Relaxed structures: Pm-3m HfIr3(100) on Fd-3m C(100)

2 cells of HfIr3(100) on 5 of C(100), with [01-1] along [01-3]; the film is strained by +1.4% and +1.4% in the plane and −1.0% along its normal. The learned potential PET-MAD placed the film on the substrate, for up to three pairs of terminations. DFT then relaxed up to 6 Å on each side of the interface, with the rest of the substrate held and the rest of the film rigid, and the same atoms of each slab alone.

The interface (80 C, 10 H, 6 Hf and 18 Ir atoms), relaxed in r2SCAN+rVV10:
114
Lattice="2.5165 5.0329 0 -5.0329 2.5165 0 0 0 40.32" pbc="T T F"
H -0.246 1.26 7.319
H -2.762 3.776 7.319
H -0.246 3.776 7.319
H -2.762 6.292 7.319
H -0.246 6.293 7.319
H -1.362 1.256 8.084
H -3.878 3.772 8.084
H -1.362 3.772 8.084
H 1.154 3.772 8.084
H -1.362 6.288 8.084
C -2.368 1.259 8.336
C 0.148 1.259 8.336
C -2.368 3.776 8.336
C 0.148 3.776 8.336
C -2.368 6.292 8.336
C -2.522 2.517 9.171
C -0.005 2.517 9.171
C -2.522 5.034 9.171
C -0.005 5.033 9.171
C 2.511 5.034 9.171
C -3.776 2.517 10.07
C -1.26 2.517 10.07
C 1.256 2.517 10.07
C -1.26 5.033 10.07
C 1.256 5.033 10.07
C -1.258 1.258 10.954
C -3.774 3.774 10.954
C -1.258 3.775 10.954
C 1.259 3.775 10.954
C -1.258 6.291 10.954
C -2.517 1.258 11.842
C 0 1.258 11.842
C -2.517 3.774 11.842
C 0 3.774 11.842
C -2.517 6.291 11.842
C 0 0 12.727
C -2.517 2.517 12.727
C 0 2.517 12.727
C -2.517 5.033 12.727
C 0 5.033 12.727
C -3.775 2.517 13.617
C -1.258 2.517 13.617
C 1.258 2.517 13.617
C -1.258 5.033 13.617
C 1.258 5.033 13.617
C -1.258 1.258 14.507
C -3.775 3.775 14.507
C -1.258 3.775 14.507
C 1.258 3.775 14.507
C -1.258 6.291 14.507
C -2.516 1.258 15.397
C 0 1.258 15.397
C -2.517 3.775 15.397
C 0 3.775 15.397
C -2.517 6.291 15.397
C 0 0 16.286
C -2.517 2.517 16.286
C 0 2.517 16.286
C -2.517 5.033 16.286
C 0 5.033 16.286
C -3.775 2.517 17.176
C -1.258 2.517 17.176
C 1.258 2.517 17.176
C -1.258 5.033 17.176
C 1.258 5.033 17.176
C -1.253 1.249 18.066
C -3.78 3.786 18.068
C -1.259 3.776 18.056
C 1.255 3.772 18.073
C -1.259 6.289 18.061
C -2.516 3.804 18.928
C 0.004 6.277 18.925
C 0.002 1.254 18.994
C -0.004 3.75 18.962
C -2.518 6.311 18.971
C -2.51 2.539 19.732
C -0.012 4.977 19.822
C -5.023 2.521 19.904
C -0.019 2.498 19.902
C -2.51 5.083 19.859
C -3.669 2.517 20.698
C -1.341 2.521 20.704
C -3.741 5.038 20.832
C -1.247 5.038 20.753
C 1.21 5.019 20.781
C -1.675 1.275 21.484
C -3.428 3.7 21.612
C -1.506 3.773 21.578
C -0.823 6.33 21.554
C 1.161 3.794 21.706
Ir -0.202 3.656 23.311
Ir -4.012 2.386 23.371
Hf -2.703 4.923 23.372
Hf -1.495 1.123 23.593
Ir 0.432 1.808 25.32
Ir -2.139 3.055 25.321
Ir 1.672 4.256 25.349
Ir -0.89 5.521 25.351
Hf -1.484 1.154 27.274
Ir -3.998 2.406 27.29
Ir -0.23 3.671 27.303
Hf -2.752 4.919 27.315
Ir 0.4 1.775 29.224
Ir -2.116 3.035 29.224
Ir 1.659 4.293 29.224
Ir -0.858 5.55 29.224
Hf -1.487 1.15 31.153
Ir -4.005 2.405 31.199
Ir -0.23 3.663 31.199
Hf -2.745 4.925 31.153
Ir 0.404 1.772 33.008
Ir -2.116 3.034 33.008
Ir 1.659 4.292 33.008
Ir -0.854 5.547 33.008

The strained slab of Pm-3m HfIr3(100) alone (6 Hf and 18 Ir atoms), relaxed in r2SCAN+rVV10:
24
Lattice="2.5165 5.0329 0 -5.0329 2.5165 0 0 0 23.04" pbc="T T F"
Hf -1.499 1.192 6.773
Ir -4.015 2.449 6.779
Ir -0.24 3.708 6.779
Hf -2.758 4.967 6.773
Ir 0.389 1.82 8.631
Ir -2.128 3.079 8.631
Ir 1.647 4.337 8.631
Ir -0.87 5.595 8.631
Hf -1.499 1.192 10.598
Ir -4.015 2.45 10.601
Ir -0.24 3.708 10.601
Hf -2.757 4.967 10.598
Ir 0.388 1.82 12.526
Ir -2.128 3.08 12.527
Ir 1.647 4.338 12.527
Ir -0.87 5.595 12.526
Hf -1.498 1.195 14.455
Ir -4.016 2.45 14.501
Ir -0.241 3.708 14.501
Hf -2.756 4.97 14.455
Ir 0.393 1.817 16.311
Ir -2.128 3.079 16.31
Ir 1.647 4.337 16.31
Ir -0.865 5.592 16.311

The interface (80 C, 10 H, 6 Hf and 18 Ir atoms), relaxed in r2SCAN+rVV10:
114
Lattice="2.5165 5.0329 0 -5.0329 2.5165 0 0 0 40.32" pbc="T T F"
H -0.246 1.26 7.309
H -2.762 3.776 7.309
H -0.246 3.776 7.309
H -2.762 6.292 7.309
H -0.246 6.293 7.309
H -1.362 1.256 8.074
H -3.878 3.772 8.074
H -1.362 3.772 8.074
H 1.154 3.772 8.074
H -1.362 6.288 8.074
C -2.368 1.259 8.326
C 0.148 1.259 8.326
C -2.368 3.776 8.326
C 0.148 3.776 8.326
C -2.368 6.292 8.326
C -2.522 2.517 9.161
C -0.005 2.517 9.161
C -2.522 5.034 9.161
C -0.005 5.033 9.161
C 2.511 5.034 9.161
C -3.776 2.517 10.06
C -1.26 2.517 10.06
C 1.256 2.517 10.06
C -1.26 5.033 10.06
C 1.256 5.033 10.06
C -1.258 1.258 10.944
C -3.774 3.774 10.944
C -1.258 3.775 10.944
C 1.259 3.775 10.944
C -1.258 6.291 10.944
C -2.517 1.258 11.832
C 0 1.258 11.832
C -2.517 3.774 11.832
C 0 3.774 11.832
C -2.517 6.291 11.832
C 0 0 12.717
C -2.517 2.517 12.717
C 0 2.517 12.717
C -2.517 5.033 12.717
C 0 5.033 12.717
C -3.775 2.517 13.607
C -1.258 2.517 13.607
C 1.258 2.517 13.607
C -1.258 5.033 13.607
C 1.258 5.033 13.607
C -1.258 1.258 14.497
C -3.775 3.775 14.497
C -1.258 3.775 14.497
C 1.258 3.775 14.497
C -1.258 6.291 14.497
C -2.516 1.258 15.386
C 0 1.258 15.386
C -2.517 3.775 15.386
C 0 3.775 15.386
C -2.517 6.291 15.386
C 0 0 16.276
C -2.517 2.517 16.276
C 0 2.517 16.276
C -2.517 5.033 16.276
C 0 5.033 16.276
C -3.775 2.517 17.166
C -1.258 2.517 17.166
C 1.258 2.517 17.166
C -1.258 5.033 17.166
C 1.258 5.033 17.166
C -1.26 1.257 18.046
C 1.265 3.774 18.049
C -3.77 3.767 18.057
C -1.259 3.786 18.058
C -1.256 6.29 18.064
C -0.004 1.235 18.916
C 0.003 3.792 18.918
C -2.513 1.285 18.955
C -2.512 3.779 18.98
C -2.514 6.264 18.959
C -0.008 2.504 19.731
C 0.013 5.095 19.825
C -2.519 7.487 19.825
C -2.502 2.547 19.891
C -2.525 5.014 19.907
C -1.176 2.523 20.707
C 1.157 2.501 20.703
C 1.265 5.021 20.722
C -3.797 2.515 20.78
C -1.222 5.066 20.805
C -0.894 1.242 21.532
C 0.818 3.742 21.497
C -0.771 3.776 21.507
C -4.265 3.772 21.578
C -1.17 6.342 21.705
Ir -2.206 1.315 23.18
Ir -3.41 5.251 23.226
Ir -4.658 2.509 23.332
Ir -0.987 3.824 23.5
Ir -0.271 1.959 25.205
Hf 0.979 4.511 25.248
Ir -1.6 5.705 25.229
Hf -2.862 3.138 25.27
Ir -2.184 1.309 27.183
Ir -4.716 2.571 27.195
Ir -0.928 3.828 27.188
Ir -3.452 5.091 27.197
Ir -0.302 1.939 29.144
Hf -2.821 3.199 29.098
Hf 0.953 4.458 29.098
Ir -1.56 5.714 29.144
Ir -2.184 1.309 31.1
Ir -4.704 2.568 31.098
Ir -0.929 3.827 31.098
Ir -3.442 5.084 31.1
Ir -0.298 1.936 32.982
Hf -2.819 3.199 32.983
Hf 0.956 4.457 32.983
Ir -1.556 5.711 32.982

The strained slab of Pm-3m HfIr3(100) alone (6 Hf and 18 Ir atoms), relaxed in r2SCAN+rVV10:
24
Lattice="2.5165 5.0329 0 -5.0329 2.5165 0 0 0 23.04" pbc="T T F"
Ir -2.241 1.304 6.716
Ir -4.761 2.565 6.716
Ir -0.986 3.824 6.716
Ir -3.5 5.079 6.716
Ir -0.356 1.935 8.556
Hf -2.872 3.193 8.575
Hf 0.902 4.451 8.575
Ir -1.614 5.71 8.556
Ir -2.244 1.307 10.522
Ir -4.76 2.565 10.522
Ir -0.986 3.823 10.522
Ir -3.502 5.081 10.522
Hf -2.875 3.195 12.428
Hf 0.899 4.453 12.428
Ir -0.355 1.935 12.473
Ir -1.614 5.709 12.473
Ir -2.238 1.305 14.429
Ir -4.758 2.564 14.428
Ir -0.983 3.822 14.428
Ir -3.496 5.08 14.429
Ir -0.352 1.932 16.311
Hf -2.873 3.194 16.312
Hf 0.902 4.452 16.312
Ir -1.61 5.707 16.311
